Relaxed structures from a DFT study of Zn on Pt's site at the 1/2⟨110⟩ 60° dislocation in Pt (Fm-3m)

They can include metastable forms and reference structures, such as a clean host or a free molecule. Learned potentials proposed many of the starting structures, and made any amorphous part.

The host alone in the dipole's cell (Pt630), relaxed in PBEsol:
630
Lattice="42.2779 0 -0.6929 1.1936 27.1104 0.6847 0 0 8.3149" pbc="T T T"
Pt 24.826 0.915 -0.37
Pt 29.762 0.766 -0.284
Pt 19.886 1.14 -0.294
Pt 26.504 3.087 -0.287
Pt 40.859 10.074 -0.264
Pt 42.398 12.442 -0.335
Pt 39.26 14.587 -0.259
Pt 14.929 1.365 -0.198
Pt 28.166 5.28 -0.194
Pt 23.306 5.441 -0.23
Pt 25.011 7.633 -0.173
Pt 39.349 7.726 -0.17
Pt 36.134 9.879 -0.159
Pt 37.696 12.225 -0.211
Pt 31.406 2.979 -0.138
Pt 41.21 3.319 -0.053
Pt 33.005 5.25 -0.098
Pt 37.839 5.403 -0.083
Pt 29.799 7.508 -0.136
Pt 34.577 7.553 -0.115
Pt 31.402 9.778 -0.118
Pt 26.667 9.852 -0.117
Pt 28.278 12.093 -0.078
Pt 32.986 12.081 -0.124
Pt 29.862 14.354 -0.053
Pt 34.557 14.402 -0.14
Pt 34.724 0.798 -0.013
Pt 39.684 1.033 0.012
Pt 36.293 3.096 -0.031
Pt 23.578 12.271 -0.046
Pt 25.169 14.496 0.01
Pt 31.428 16.641 -0.038
Pt 32.961 19.008 -0.016
Pt 20.49 14.74 0.061
Pt 26.768 16.726 0.053
Pt 22.111 16.962 0.119
Pt 28.44 18.988 0.079
Pt 30.981 21.285 0.076
Pt 6.497 8.136 0.16
Pt 23.827 19.183 0.162
Pt 19.104 19.406 0.208
Pt 25.808 21.382 0.175
Pt 20.866 21.591 0.249
Pt 27.601 23.53 0.167
Pt 29.291 25.691 0.233
Pt 3.283 10.302 0.276
Pt 32.673 23.462 0.268
Pt 22.611 23.738 0.27
Pt 24.325 25.874 0.278
Pt 1.832 7.935 0.397
Pt 19.375 26.111 0.375
Pt 0.425 5.613 0.55
Pt 3.901 3.552 0.641
Pt 34.326 25.638 0.584
Pt 2.385 1.282 0.669
Pt 5.384 5.79 0.67
Pt 7.409 1.505 0.841
Pt 36.349 21.351 0.757
Pt 37.832 23.591 0.782
Pt 42.8 23.824 0.781
Pt 39.348 25.862 0.752
Pt 41.306 21.531 0.871
Pt 27.291 0.828 1.023
Pt 22.359 1.022 1.047
Pt 39.896 19.208 1.022
Pt 17.409 1.259 1.143
Pt 24.053 3.176 1.091
Pt 40.049 12.33 1.115
Pt 41.607 14.702 1.061
Pt 38.444 16.842 1.143
Pt 12.444 1.446 1.191
Pt 28.954 3.017 1.151
Pt 19.123 3.394 1.151
Pt 9.064 3.68 1.159
Pt 30.59 5.237 1.244
Pt 25.738 5.352 1.16
Pt 20.866 5.542 1.173
Pt 15.929 5.752 1.247
Pt 27.405 7.556 1.227
Pt 22.625 7.728 1.215
Pt 41.734 7.829 1.162
Pt 38.498 9.97 1.181
Pt 35.341 12.139 1.224
Pt 36.91 14.48 1.19
Pt 32.248 0.738 1.261
Pt 33.849 3.011 1.324
Pt 14.135 3.605 1.255
Pt 35.419 5.313 1.308
Pt 40.266 5.507 1.277
Pt 10.762 5.854 1.346
Pt 32.19 7.507 1.269
Pt 36.963 7.631 1.253
Pt 17.899 7.949 1.26
Pt 13.284 8.148 1.343
Pt 29.034 9.793 1.27
Pt 33.769 9.811 1.255
Pt 24.305 9.941 1.27
Pt 19.616 10.17 1.302
Pt 30.632 12.061 1.289
Pt 25.925 12.167 1.324
Pt 32.209 14.357 1.293
Pt 33.757 16.672 1.293
Pt 35.229 19.006 1.259
Pt 37.2 0.908 1.405
Pt 42.171 1.156 1.377
Pt 38.746 3.204 1.354
Pt 8.763 8.133 1.436
Pt 14.958 10.408 1.369
Pt 21.236 12.392 1.36
Pt 16.558 12.637 1.411
Pt 27.514 14.403 1.367
Pt 22.829 14.614 1.423
Pt 29.097 16.655 1.395
Pt 30.706 18.963 1.42
Pt 2.048 26.11 1.41
Pt 7.009 26.345 1.436
Pt 10.298 10.499 1.458
Pt 11.866 12.784 1.473
Pt 18.149 14.862 1.467
Pt 13.45 15.044 1.499
Pt 8.742 15.061 1.544
Pt 24.441 16.838 1.476
Pt 19.772 17.083 1.526
Pt 15.062 17.284 1.539
Pt 10.326 17.362 1.539
Pt 26.149 19.072 1.509
Pt 7.153 19.589 1.536
Pt 28.346 21.308 1.51
Pt 3.892 21.74 1.505
Pt 8.725 21.892 1.52
Pt 30.121 23.471 1.534
Pt 5.439 24.047 1.453
Pt 5.625 10.413 1.583
Pt 7.17 12.741 1.56
Pt 4.031 14.919 1.631
Pt 5.595 17.264 1.58
Pt 21.476 19.298 1.577
Pt 2.38 19.418 1.59
Pt 16.718 19.502 1.595
Pt 11.931 19.631 1.558
Pt 33.658 21.318 1.557
Pt 23.323 21.483 1.603
Pt 13.565 21.858 1.617
Pt 25.098 23.625 1.606
Pt 10.326 24.161 1.56
Pt 26.805 25.769 1.62
Pt 4.186 8.041 1.68
Pt 0.937 10.184 1.742
Pt 2.468 12.557 1.679
Pt 0.869 17.07 1.684
Pt 18.426 21.693 1.653
Pt 20.139 23.853 1.695
Pt 15.228 24.049 1.71
Pt 31.791 25.648 1.723
Pt 21.848 25.993 1.715
Pt 11.971 26.373 1.708
Pt 16.907 26.219 1.792
Pt 2.878 5.714 1.933
Pt 1.406 3.435 2.005
Pt 35.276 23.471 2.022
Pt 4.893 1.414 2.082
Pt 36.841 25.73 2.112
Pt 41.84 25.988 2.123
Pt 6.46 3.672 2.175
Pt 40.326 23.708 2.188
Pt 42.273 19.315 2.337
Pt 38.854 21.429 2.261
Pt 24.826 0.915 2.402
Pt 42.398 12.442 2.437
Pt 40.791 16.96 2.448
Pt 29.762 0.766 2.487
Pt 19.886 1.14 2.478
Pt 9.943 1.492 2.474
Pt 26.504 3.087 2.484
Pt 21.594 3.28 2.498
Pt 23.306 5.441 2.541
Pt 40.859 10.074 2.507
Pt 39.26 14.587 2.512
Pt 37.541 19.102 2.509
Pt 14.929 1.365 2.573
Pt 31.406 2.979 2.634
Pt 16.637 3.508 2.587
Pt 28.166 5.28 2.577
Pt 18.411 5.65 2.59
Pt 8.079 5.824 2.644
Pt 29.799 7.508 2.636
Pt 25.011 7.633 2.599
Pt 39.349 7.726 2.602
Pt 20.252 7.835 2.617
Pt 36.134 9.88 2.612
Pt 32.986 12.081 2.648
Pt 37.696 12.225 2.561
Pt 34.557 14.402 2.632
Pt 36.102 16.731 2.608
Pt 36.293 3.096 2.741
Pt 41.21 3.319 2.719
Pt 11.615 3.668 2.662
Pt 33.005 5.25 2.674
Pt 37.839 5.403 2.688
Pt 13.394 5.828 2.683
Pt 34.577 7.553 2.657
Pt 15.576 8.061 2.684
Pt 31.402 9.778 2.654
Pt 26.667 9.852 2.654
Pt 21.955 10.049 2.667
Pt 17.285 10.295 2.717
Pt 28.278 12.093 2.694
Pt 23.578 12.271 2.726
Pt 29.862 14.354 2.719
Pt 31.428 16.641 2.734
Pt 34.724 0.798 2.759
Pt 39.684 1.033 2.783
Pt 11.017 8.177 2.773
Pt 12.629 10.482 2.797
Pt 18.898 12.518 2.77
Pt 14.213 12.732 2.826
Pt 25.169 14.496 2.782
Pt 20.49 14.74 2.832
Pt 26.768 16.726 2.824
Pt 32.961 19.008 2.756
Pt 30.981 21.285 2.848
Pt 2.986 23.94 2.84
Pt 4.533 26.236 2.788
Pt 6.497 8.136 2.932
Pt 7.969 10.47 2.898
Pt 9.519 12.784 2.899
Pt 15.802 14.967 2.869
Pt 11.096 15.078 2.903
Pt 22.111 16.962 2.891
Pt 17.422 17.193 2.923
Pt 7.96 17.331 2.938
Pt 12.694 17.345 2.923
Pt 28.44 18.988 2.85
Pt 23.827 19.183 2.933
Pt 4.767 19.512 2.939
Pt 9.54 19.634 2.925
Pt 25.807 21.382 2.946
Pt 1.465 21.637 2.916
Pt 6.312 21.83 2.886
Pt 11.141 21.903 2.95
Pt 27.601 23.53 2.939
Pt 7.883 24.131 2.87
Pt 9.485 26.403 2.934
Pt 3.283 10.302 3.048
Pt 4.817 12.664 3.001
Pt 6.387 15.004 2.967
Pt 3.23 17.173 3.01
Pt 19.104 19.406 2.979
Pt 14.325 19.58 2.967
Pt 20.866 21.591 3.021
Pt 15.994 21.784 3.035
Pt 32.673 23.462 3.04
Pt 22.611 23.738 3.041
Pt 12.778 24.121 3.043
Pt 29.291 25.691 3.004
Pt 24.325 25.874 3.05
Pt 1.679 14.814 3.076
Pt 17.68 23.958 3.103
Pt 19.375 26.111 3.147
Pt 1.832 7.935 3.168
Pt 14.442 26.309 3.172
Pt 0.425 5.613 3.321
Pt 2.385 1.282 3.441
Pt 3.902 3.552 3.412
Pt 5.385 5.79 3.442
Pt 34.325 25.638 3.355
Pt 36.349 21.351 3.528
Pt 39.348 25.862 3.524
Pt 7.409 1.505 3.612
Pt 41.306 21.531 3.643
Pt 37.831 23.591 3.554
Pt 42.8 23.824 3.553
Pt 27.291 0.828 3.794
Pt 22.359 1.022 3.818
Pt 41.607 14.702 3.833
Pt 39.896 19.209 3.794
Pt 17.409 1.259 3.915
Pt 28.954 3.017 3.923
Pt 24.053 3.176 3.863
Pt 19.124 3.394 3.923
Pt 9.064 3.68 3.931
Pt 25.738 5.352 3.931
Pt 20.866 5.542 3.944
Pt 41.734 7.829 3.933
Pt 40.049 12.33 3.886
Pt 38.444 16.843 3.915
Pt 32.248 0.738 4.032
Pt 12.444 1.446 3.963
Pt 14.135 3.605 4.027
Pt 30.59 5.237 4.016
Pt 40.266 5.507 4.048
Pt 15.929 5.752 4.018
Pt 32.19 7.507 4.04
Pt 27.405 7.556 3.998
Pt 36.963 7.631 4.025
Pt 22.625 7.728 3.986
Pt 17.899 7.949 4.032
Pt 29.034 9.793 4.042
Pt 33.769 9.811 4.026
Pt 24.305 9.941 4.042
Pt 38.498 9.97 3.953
Pt 35.341 12.139 3.996
Pt 36.91 14.48 3.962
Pt 35.229 19.006 4.03
Pt 42.171 1.156 4.149
Pt 33.849 3.011 4.096
Pt 38.746 3.204 4.125
Pt 35.419 5.312 4.079
Pt 10.763 5.854 4.118
Pt 13.284 8.148 4.114
Pt 19.616 10.17 4.074
Pt 14.958 10.408 4.14
Pt 30.632 12.061 4.061
Pt 25.925 12.167 4.095
Pt 21.236 12.392 4.132
Pt 27.514 14.403 4.139
Pt 32.209 14.357 4.065
Pt 33.757 16.672 4.065
Pt 37.2 0.908 4.177
Pt 8.763 8.133 4.208
Pt 10.298 10.499 4.23
Pt 16.558 12.637 4.183
Pt 11.866 12.784 4.245
Pt 22.829 14.614 4.194
Pt 18.149 14.862 4.238
Pt 29.097 16.655 4.167
Pt 24.441 16.838 4.247
Pt 30.706 18.963 4.191
Pt 5.439 24.048 4.224
Pt 2.048 26.11 4.182
Pt 7.009 26.345 4.207
Pt 7.17 12.741 4.331
Pt 13.45 15.044 4.27
Pt 8.742 15.061 4.316
Pt 19.772 17.083 4.298
Pt 15.062 17.284 4.311
Pt 10.326 17.362 4.311
Pt 26.149 19.072 4.281
Pt 21.476 19.298 4.348
Pt 7.153 19.59 4.308
Pt 11.931 19.631 4.329
Pt 28.345 21.308 4.282
Pt 33.657 21.318 4.328
Pt 3.892 21.74 4.276
Pt 8.725 21.892 4.291
Pt 30.121 23.47 4.305
Pt 10.326 24.161 4.332
Pt 5.625 10.413 4.355
Pt 4.031 14.919 4.402
Pt 5.595 17.264 4.351
Pt 2.38 19.418 4.362
Pt 16.718 19.502 4.367
Pt 23.322 21.483 4.375
Pt 18.426 21.693 4.424
Pt 13.565 21.858 4.388
Pt 25.098 23.625 4.377
Pt 26.805 25.769 4.392
Pt 4.186 8.041 4.452
Pt 0.937 10.184 4.514
Pt 2.468 12.557 4.45
Pt 0.869 17.07 4.455
Pt 20.139 23.853 4.467
Pt 15.228 24.049 4.482
Pt 31.791 25.648 4.494
Pt 21.848 25.993 4.486
Pt 11.971 26.373 4.48
Pt 16.907 26.219 4.564
Pt 2.878 5.714 4.705
Pt 1.406 3.435 4.777
Pt 35.275 23.471 4.794
Pt 4.893 1.414 4.854
Pt 6.46 3.672 4.947
Pt 36.84 25.73 4.884
Pt 41.84 25.988 4.895
Pt 38.854 21.429 5.032
Pt 40.326 23.708 4.96
Pt 42.273 19.315 5.108
Pt 24.826 0.915 5.174
Pt 19.886 1.14 5.25
Pt 9.943 1.492 5.246
Pt 42.398 12.442 5.208
Pt 40.791 16.96 5.22
Pt 29.762 0.766 5.259
Pt 14.929 1.365 5.345
Pt 26.504 3.087 5.256
Pt 21.594 3.28 5.27
Pt 28.166 5.28 5.349
Pt 23.306 5.441 5.313
Pt 40.859 10.074 5.279
Pt 37.696 12.225 5.332
Pt 39.26 14.587 5.284
Pt 37.541 19.102 5.281
Pt 31.406 2.979 5.406
Pt 16.637 3.508 5.359
Pt 11.615 3.668 5.433
Pt 33.005 5.25 5.446
Pt 18.411 5.65 5.362
Pt 8.079 5.824 5.416
Pt 29.799 7.508 5.408
Pt 25.011 7.633 5.37
Pt 34.577 7.553 5.428
Pt 39.349 7.726 5.373
Pt 20.252 7.835 5.389
Pt 31.402 9.778 5.426
Pt 26.667 9.852 5.426
Pt 36.134 9.879 5.384
Pt 21.955 10.049 5.439
Pt 32.986 12.081 5.419
Pt 34.557 14.402 5.404
Pt 36.102 16.731 5.38
Pt 34.724 0.798 5.53
Pt 36.293 3.096 5.513
Pt 41.21 3.319 5.491
Pt 37.838 5.403 5.46
Pt 13.394 5.828 5.455
Pt 15.576 8.061 5.456
Pt 11.017 8.177 5.545
Pt 17.285 10.295 5.489
Pt 28.278 12.093 5.466
Pt 23.578 12.271 5.498
Pt 18.898 12.518 5.542
Pt 29.862 14.354 5.491
Pt 31.428 16.641 5.505
Pt 32.961 19.008 5.527
Pt 39.684 1.033 5.555
Pt 12.629 10.482 5.569
Pt 14.213 12.732 5.597
Pt 25.169 14.496 5.553
Pt 20.49 14.74 5.604
Pt 15.802 14.967 5.641
Pt 26.768 16.726 5.596
Pt 28.44 18.987 5.622
Pt 30.98 21.285 5.62
Pt 2.986 23.94 5.611
Pt 7.883 24.131 5.641
Pt 4.533 26.236 5.56
Pt 6.497 8.136 5.703
Pt 7.969 10.47 5.67
Pt 9.519 12.784 5.67
Pt 6.387 15.004 5.739
Pt 11.096 15.078 5.675
Pt 22.111 16.962 5.662
Pt 17.422 17.193 5.695
Pt 7.96 17.331 5.709
Pt 12.694 17.345 5.694
Pt 23.827 19.183 5.705
Pt 4.767 19.512 5.711
Pt 9.54 19.634 5.696
Pt 14.325 19.58 5.739
Pt 25.807 21.382 5.718
Pt 1.465 21.637 5.688
Pt 6.312 21.83 5.657
Pt 11.141 21.903 5.721
Pt 27.601 23.53 5.71
Pt 9.485 26.403 5.706
Pt 3.283 10.302 5.819
Pt 4.817 12.664 5.772
Pt 1.679 14.814 5.848
Pt 3.23 17.173 5.782
Pt 19.104 19.406 5.751
Pt 20.866 21.591 5.793
Pt 15.994 21.784 5.806
Pt 32.672 23.462 5.811
Pt 22.611 23.738 5.813
Pt 12.778 24.121 5.815
Pt 29.29 25.69 5.776
Pt 24.325 25.874 5.821
Pt 1.832 7.935 5.94
Pt 17.68 23.958 5.875
Pt 19.375 26.111 5.918
Pt 14.442 26.309 5.944
Pt 0.425 5.613 6.093
Pt 34.325 25.638 6.127
Pt 2.385 1.282 6.213
Pt 3.902 3.552 6.184
Pt 5.385 5.79 6.213
Pt 36.349 21.351 6.3
Pt 37.831 23.591 6.325
Pt 42.799 23.824 6.325
Pt 39.348 25.862 6.296
Pt 7.409 1.505 6.384
Pt 41.306 21.531 6.414
Pt 27.291 0.828 6.566
Pt 22.359 1.022 6.59
Pt 24.053 3.176 6.634
Pt 41.607 14.702 6.605
Pt 39.896 19.208 6.565
Pt 17.409 1.259 6.686
Pt 12.444 1.446 6.734
Pt 28.954 3.017 6.695
Pt 19.123 3.394 6.695
Pt 9.064 3.68 6.702
Pt 25.738 5.352 6.703
Pt 20.866 5.543 6.716
Pt 41.734 7.829 6.705
Pt 38.498 9.97 6.725
Pt 40.049 12.33 6.658
Pt 36.91 14.48 6.734
Pt 38.444 16.843 6.686
Pt 32.248 0.738 6.804
Pt 14.135 3.605 6.798
Pt 30.59 5.237 6.788
Pt 40.266 5.507 6.82
Pt 15.929 5.752 6.79
Pt 32.19 7.507 6.812
Pt 27.405 7.556 6.77
Pt 36.963 7.631 6.796
Pt 22.625 7.728 6.758
Pt 17.899 7.949 6.803
Pt 29.034 9.793 6.814
Pt 33.769 9.811 6.798
Pt 24.305 9.941 6.814
Pt 19.616 10.17 6.845
Pt 30.632 12.061 6.832
Pt 35.341 12.139 6.768
Pt 32.209 14.357 6.837
Pt 33.757 16.672 6.837
Pt 35.229 19.006 6.802
Pt 37.2 0.908 6.948
Pt 42.171 1.156 6.92
Pt 33.849 3.011 6.867
Pt 38.746 3.204 6.897
Pt 35.419 5.312 6.851
Pt 10.762 5.854 6.889
Pt 13.284 8.148 6.886
Pt 14.958 10.408 6.912
Pt 25.925 12.167 6.867
Pt 21.236 12.392 6.904
Pt 27.514 14.403 6.91
Pt 29.097 16.655 6.938
Pt 8.763 8.133 6.98
Pt 10.298 10.499 7.002
Pt 16.558 12.637 6.954
Pt 11.866 12.784 7.016
Pt 22.829 14.614 6.966
Pt 18.149 14.862 7.01
Pt 13.45 15.044 7.042
Pt 24.441 16.838 7.019
Pt 30.706 18.963 6.963
Pt 3.892 21.74 7.048
Pt 5.439 24.047 6.996
Pt 2.048 26.11 6.954
Pt 7.009 26.345 6.979
Pt 5.625 10.413 7.126
Pt 7.17 12.741 7.103
Pt 8.742 15.061 7.088
Pt 19.772 17.083 7.069
Pt 5.595 17.264 7.123
Pt 15.062 17.284 7.082
Pt 10.326 17.362 7.082
Pt 26.149 19.072 7.052
Pt 21.476 19.298 7.12
Pt 2.38 19.418 7.133
Pt 16.718 19.502 7.139
Pt 7.153 19.589 7.079
Pt 11.93 19.631 7.101
Pt 28.346 21.308 7.053
Pt 33.658 21.318 7.1
Pt 23.323 21.483 7.146
Pt 8.725 21.892 7.063
Pt 30.121 23.47 7.077
Pt 25.098 23.625 7.149
Pt 10.326 24.161 7.104
Pt 4.186 8.041 7.224
Pt 2.468 12.557 7.222
Pt 4.031 14.919 7.174
Pt 0.869 17.07 7.227
Pt 18.426 21.693 7.196
Pt 13.565 21.858 7.16
Pt 20.139 23.853 7.238
Pt 26.805 25.769 7.164
Pt 0.937 10.184 7.285
Pt 15.228 24.049 7.253
Pt 31.791 25.648 7.266
Pt 21.848 25.993 7.258
Pt 16.907 26.219 7.335
Pt 11.971 26.373 7.252
Pt 1.406 3.435 7.548
Pt 2.878 5.714 7.476
Pt 4.893 1.414 7.625
Pt 35.275 23.471 7.565
Pt 6.46 3.672 7.718
Pt 40.326 23.708 7.731
Pt 36.841 25.73 7.656
Pt 41.839 25.988 7.667
Pt 38.854 21.429 7.804
Pt 42.273 19.315 7.88
Pt 9.943 1.492 8.017
Pt 21.594 3.28 8.042
Pt 40.791 16.96 7.992
Pt 16.637 3.508 8.131
Pt 18.411 5.65 8.133
Pt 37.541 19.102 8.052
Pt 11.615 3.667 8.205
Pt 8.078 5.824 8.187
Pt 13.393 5.828 8.227
Pt 20.252 7.835 8.16
Pt 15.576 8.061 8.227
Pt 21.955 10.049 8.21
Pt 36.102 16.731 8.151
Pt 11.017 8.177 8.316
Pt 17.285 10.295 8.261
Pt 12.629 10.482 8.341
Pt 18.898 12.518 8.313
Pt 4.533 26.236 8.332
Pt 7.969 10.47 8.441
Pt 14.213 12.732 8.369
Pt 9.519 12.784 8.442
Pt 15.802 14.967 8.412
Pt 11.096 15.078 8.447
Pt 6.312 21.83 8.429
Pt 2.986 23.94 8.383
Pt 7.883 24.131 8.413
Pt 4.817 12.664 8.544
Pt 6.387 15.004 8.511
Pt 17.422 17.193 8.466
Pt 7.96 17.331 8.481
Pt 12.694 17.345 8.466
Pt 4.767 19.512 8.482
Pt 9.54 19.634 8.468
Pt 14.325 19.58 8.51
Pt 1.465 21.637 8.459
Pt 11.141 21.903 8.493
Pt 9.485 26.403 8.478
Pt 1.679 14.814 8.62
Pt 3.23 17.173 8.553
Pt 15.994 21.783 8.578
Pt 17.68 23.958 8.646
Pt 12.778 24.121 8.586
Pt 14.442 26.308 8.715
